Relaxed surfaces of KRh3O6 (P63/m)

Miller indices refer to the conventional cell with roughly a = 5.3 Å, c = 12.5 Å. A slab's termination, or an adsorbate's site, needn't be the most stable one. Unless it was free, the lattice is the bulk crystal's, which may come from another functional.

A (0001) slab (4 K, 24 O and 12 Rh atoms), relaxed in r2SCAN:
40
Lattice="5.2872 0 0 0 9.1577 0 0 0 28.3148" pbc="T T F"
K 0.001 6.109 8.057
O 3.526 0 10.031
O 0.876 1.511 9.979
O 3.5 3.065 10.029
O 0.889 4.621 9.989
O 3.566 6.091 10.003
O 0.864 7.603 9.993
Rh 2.623 1.525 10.941
Rh 0.002 3.051 10.911
Rh 2.644 7.626 10.947
Rh 0.003 0.002 10.956
Rh 2.644 4.581 10.985
Rh 0.013 6.104 11.058
O 4.409 1.542 11.893
O 1.742 3.05 11.923
O 4.406 4.543 11.94
O 4.385 7.653 11.939
O 1.767 9.144 11.927
O 1.794 6.116 11.979
K 5.286 3.062 14.141
K 2.642 7.64 14.174
O 4.438 1.537 16.336
O 1.741 3.074 16.376
O 4.411 4.565 16.388
O 1.766 6.121 16.422
O 4.385 7.629 16.392
O 1.763 9.122 16.375
Rh 0 0.002 17.33
Rh 2.657 1.525 17.257
Rh 0.001 3.047 17.368
Rh 2.647 4.581 17.359
Rh 5.267 6.104 17.374
Rh 2.646 7.63 17.404
O 3.532 0.042 18.326
O 0.923 1.512 18.312
O 3.508 3.024 18.322
O 0.883 4.578 18.284
O 3.519 6.09 18.335
O 0.857 7.644 18.286
K 2.644 1.53 20.258

A (0001) slab with O added as an adsorbate (4 K, 25 O and 12 Rh atoms), relaxed in r2SCAN with the first 27 atoms held:
41
Lattice="5.2872 0 0 0 9.1577 0 0 0 28.3148" pbc="T T F"
K 0.001 6.109 6.807
O 0.876 1.511 8.729
O 0.889 4.621 8.739
O 0.864 7.603 8.742
O 3.526 0 8.781
O 3.5 3.065 8.779
O 3.566 6.091 8.753
Rh 0.003 0.002 9.705
Rh 2.623 1.525 9.691
Rh 0.002 3.051 9.661
Rh 2.644 4.581 9.735
Rh 2.644 7.626 9.697
Rh 0.014 6.104 9.808
O 4.409 1.542 10.642
O 1.742 3.05 10.673
O 4.406 4.543 10.689
O 1.794 6.116 10.729
O 4.385 7.652 10.689
O 1.767 9.144 10.677
K 5.286 3.062 12.891
K 2.642 7.641 12.924
O 4.438 1.537 15.086
O 1.741 3.074 15.126
O 4.411 4.565 15.138
O 4.385 7.629 15.141
O 1.763 9.122 15.125
O 1.766 6.121 15.172
Rh 2.669 1.525 16.038
Rh 5.284 3.057 16.119
Rh 2.646 4.588 16.116
Rh 5.261 6.104 16.129
Rh 5.283 9.151 16.081
Rh 2.645 7.624 16.16
O 0.876 4.586 17.014
O 0.851 7.637 17.015
O 3.536 0.024 17.061
O 0.931 1.517 17.12
O 3.51 3.041 17.056
O 3.518 6.09 17.1
O 0.958 1.501 18.515
K 3.608 1.532 19.202

A (0001) slab with O added as an adsorbate (4 K, 25 O and 12 Rh atoms), relaxed in r2SCAN with the first 27 atoms held:
41
Lattice="5.2872 0 0 0 9.1577 0 0 0 28.3148" pbc="T T F"
K 0.001 6.109 6.807
O 0.876 1.511 8.729
O 0.889 4.621 8.739
O 0.864 7.603 8.742
O 3.526 0 8.781
O 3.5 3.065 8.779
O 3.566 6.091 8.753
Rh 0.003 0.002 9.705
Rh 2.623 1.525 9.691
Rh 0.002 3.051 9.661
Rh 2.644 4.581 9.735
Rh 2.644 7.626 9.697
Rh 0.014 6.104 9.808
O 4.409 1.542 10.642
O 1.742 3.05 10.673
O 4.406 4.543 10.689
O 1.794 6.116 10.729
O 4.385 7.652 10.689
O 1.767 9.144 10.677
K 5.286 3.062 12.891
K 2.642 7.641 12.924
O 4.438 1.537 15.086
O 1.741 3.074 15.126
O 4.411 4.565 15.138
O 4.385 7.629 15.141
O 1.763 9.122 15.125
O 1.766 6.121 15.172
Rh 2.659 1.507 16.035
Rh 5.277 0.002 16.094
Rh 0.004 3.04 16.105
Rh 2.646 4.577 16.102
Rh 5.278 6.115 16.128
Rh 2.637 7.65 16.169
O 0.907 1.51 17.037
O 3.523 3.023 17.029
O 3.524 6.095 17.025
O 0.846 7.651 17.042
O 3.532 0.041 17.082
O 0.863 4.566 17.175
O 0.869 4.481 18.545
K 2.261 2.35 19.146

A (0001) slab with Cl added as an adsorbate (1 Cl, 4 K, 24 O and 12 Rh atoms), relaxed in r2SCAN with the first 27 atoms held:
41
Lattice="5.2872 0 0 0 9.1577 0 0 0 28.3148" pbc="T T F"
K 0.001 6.109 6.807
O 0.876 1.511 8.729
O 0.889 4.621 8.739
O 0.864 7.603 8.742
O 3.526 0 8.781
O 3.5 3.065 8.779
O 3.566 6.091 8.753
Rh 0.003 0.002 9.705
Rh 2.623 1.525 9.691
Rh 0.002 3.051 9.661
Rh 2.644 4.581 9.735
Rh 2.644 7.626 9.697
Rh 0.014 6.104 9.808
O 4.409 1.542 10.642
O 1.742 3.05 10.673
O 4.406 4.543 10.689
O 1.794 6.116 10.729
O 4.385 7.652 10.689
O 1.767 9.144 10.677
K 5.286 3.062 12.891
K 2.642 7.641 12.924
O 4.438 1.537 15.086
O 1.741 3.074 15.126
O 4.411 4.565 15.138
O 4.385 7.629 15.141
O 1.763 9.122 15.125
O 1.766 6.121 15.172
Rh 2.665 1.524 16.06
Rh 5.28 3.054 16.132
Rh 2.65 4.574 16.116
Rh 5.272 6.102 16.126
Rh 5.277 9.155 16.091
Rh 2.649 7.639 16.166
O 0.912 1.508 16.963
O 0.889 4.582 17.025
O 0.861 7.641 17.003
O 3.529 0.038 17.077
O 3.509 3.031 17.082
O 3.522 6.089 17.062
K 3.713 1.574 19.469
Cl 1.07 0.423 19.795

A (0001) slab (4 K, 24 O and 12 Rh atoms), relaxed in r2SCAN with the first 27 atoms held:
40
Lattice="5.2872 0 0 0 9.1577 0 0 0 28.3148" pbc="T T F"
K 0.001 6.109 6.807
O 0.876 1.511 8.729
O 0.889 4.621 8.739
O 0.864 7.603 8.742
O 3.526 0 8.781
O 3.5 3.065 8.779
O 3.566 6.091 8.753
Rh 0.003 0.002 9.705
Rh 2.623 1.525 9.691
Rh 0.002 3.051 9.661
Rh 2.644 4.581 9.735
Rh 2.644 7.626 9.697
Rh 0.014 6.104 9.808
O 4.409 1.542 10.642
O 1.742 3.05 10.673
O 4.406 4.543 10.689
O 1.794 6.116 10.729
O 4.385 7.652 10.689
O 1.767 9.144 10.677
K 5.286 3.062 12.891
K 2.642 7.641 12.924
O 4.438 1.537 15.086
O 1.741 3.074 15.126
O 4.411 4.565 15.138
O 4.385 7.629 15.141
O 1.763 9.122 15.125
O 1.766 6.121 15.172
Rh 2.653 1.525 16.039
Rh 0.002 3.052 16.104
Rh 2.645 4.582 16.109
Rh 5.268 6.104 16.121
Rh 0.002 9.156 16.066
Rh 2.644 7.629 16.153
O 0.88 4.58 17.033
O 0.855 7.642 17.035
O 3.535 0.031 17.074
O 0.914 1.512 17.056
O 3.511 3.034 17.072
O 3.519 6.09 17.08
K 4.427 1.531 18.928
